Relaxed crystal structures

HgCN2 (P21/c), relaxed in r2SCAN+D4:
{"group": "P2_1/c", "cell": {"a": 5.508, "b": 7.004, "c": 6.833, "beta": 111.94}, "sites": [["Hg", "4e", 0.0078, 0.1141, 0.2554], ["C", "4e", 0.4329, 0.6388, 0.777], ["N", "4e", 0.1826, 0.6383, 0.7116], ["N", "4e", 0.3361, 0.1369, 0.6693]]}

Zn2VN3 (Cmc21), relaxed in r2SCAN+D4:
{"group": "Cmc2_1", "cell": {"a": 9.441, "b": 5.536, "c": 5.208}, "sites": [["Zn", "8b", 0.1665, 0.3358, 0], ["V", "4a", 0, 0.163, 0.4886], ["N", "8b", 0.1526, 0.3198, 0.3867], ["N", "4a", 0, 0.1457, 0.8456]]}

Zn3MoN4 (Pmn21), relaxed in r2SCAN+D4:
{"group": "Pmn2_1", "cell": {"a": 6.477, "b": 5.603, "c": 5.277}, "sites": [["Zn", "4b", 0.2486, 0.3323, 0], ["Zn", "2a", 0, 0.1673, 0.499], ["Mo", "2a", 0, 0.83, -0.0012], ["N", "4b", 0.2629, 0.3268, 0.383], ["N", "2a", 0, 0.1435, 0.8825], ["N", "2a", 0, 0.8291, 0.3492]]}

Zn2GaSbN4 (Pmn21), relaxed in r2SCAN+D4:
{"group": "Pmn2_1", "cell": {"a": 6.476, "b": 5.7, "c": 5.33}, "sites": [["Zn", "4b", 0.2501, 0.3345, 0], ["Ga", "2a", 0, 0.168, 0.5006], ["Sb", "2a", 0, 0.8373, 0.0012], ["N", "4b", 0.2466, 0.329, 0.3824], ["N", "2a", 0, 0.1618, 0.8646], ["N", "2a", 0, 0.8465, 0.3752]]}

ThZnAsN (P4/nmm), relaxed in r2SCAN+D4:
{"group": "P4/nmm", "origin": 2, "cell": {"a": 4.059, "c": 9.066}, "sites": [["Th", "2c", 0.25, 0.25, 0.1277], ["Zn", "2b", 0.75, 0.25, 0.5], ["As", "2c", 0.25, 0.25, 0.6707], ["N", "2a", 0.75, 0.25, 0]]}

CuThNTe (P4/nmm), relaxed in r2SCAN+D4:
{"group": "P4/nmm", "origin": 2, "cell": {"a": 4.124, "c": 9.427}, "sites": [["Th", "2c", 0.25, 0.25, 0.1203], ["Cu", "2b", 0.75, 0.25, 0.5], ["Te", "2c", 0.25, 0.25, 0.6746], ["N", "2a", 0.75, 0.25, 0]]}

CuTaN2 (R-3m), relaxed in r2SCAN+D4:
{"group": "R-3m", "cell": {"a": 3.132, "c": 17.357}, "sites": [["Cu", "3a", 0, 0, 0], ["Ta", "3b", 0, 0, 0.5], ["N", "6c", 0, 0, 0.106]]}

Zn2GaSbN4 (Pc), relaxed in r2SCAN+D4:
{"group": "Pn", "cell": {"a": 6.563, "b": 5.64, "c": 5.326, "beta": 89.98}, "sites": [["Ga", "2a", 0.25, 0.3325, 0], ["Zn", "2a", 0.75, 0.3364, -0.0004], ["Zn", "2a", -0.0004, 0.1704, 0.5002], ["Sb", "2a", 0.0005, 0.8322, 0.0009], ["N", "2a", 0.2543, 0.3265, 0.3646], ["N", "2a", 0.7458, 0.3434, 0.3823], ["N", "2a", 0.0084, 0.1665, 0.8829], ["N", "2a", 0.992, 0.8248, 0.3754]]}

Zn2GaSbN4 (I-4), relaxed in r2SCAN+D4:
{"group": "I-4", "cell": {"a": 4.638, "c": 9.16}, "sites": [["Zn", "2a", 0, 0, 0], ["Sb", "2b", 0, 0, 0.5], ["Zn", "2c", 0, 0.5, 0.25], ["Ga", "2d", 0, 0.5, 0.75], ["N", "8g", 0.2627, 0.2453, 0.1275]]}
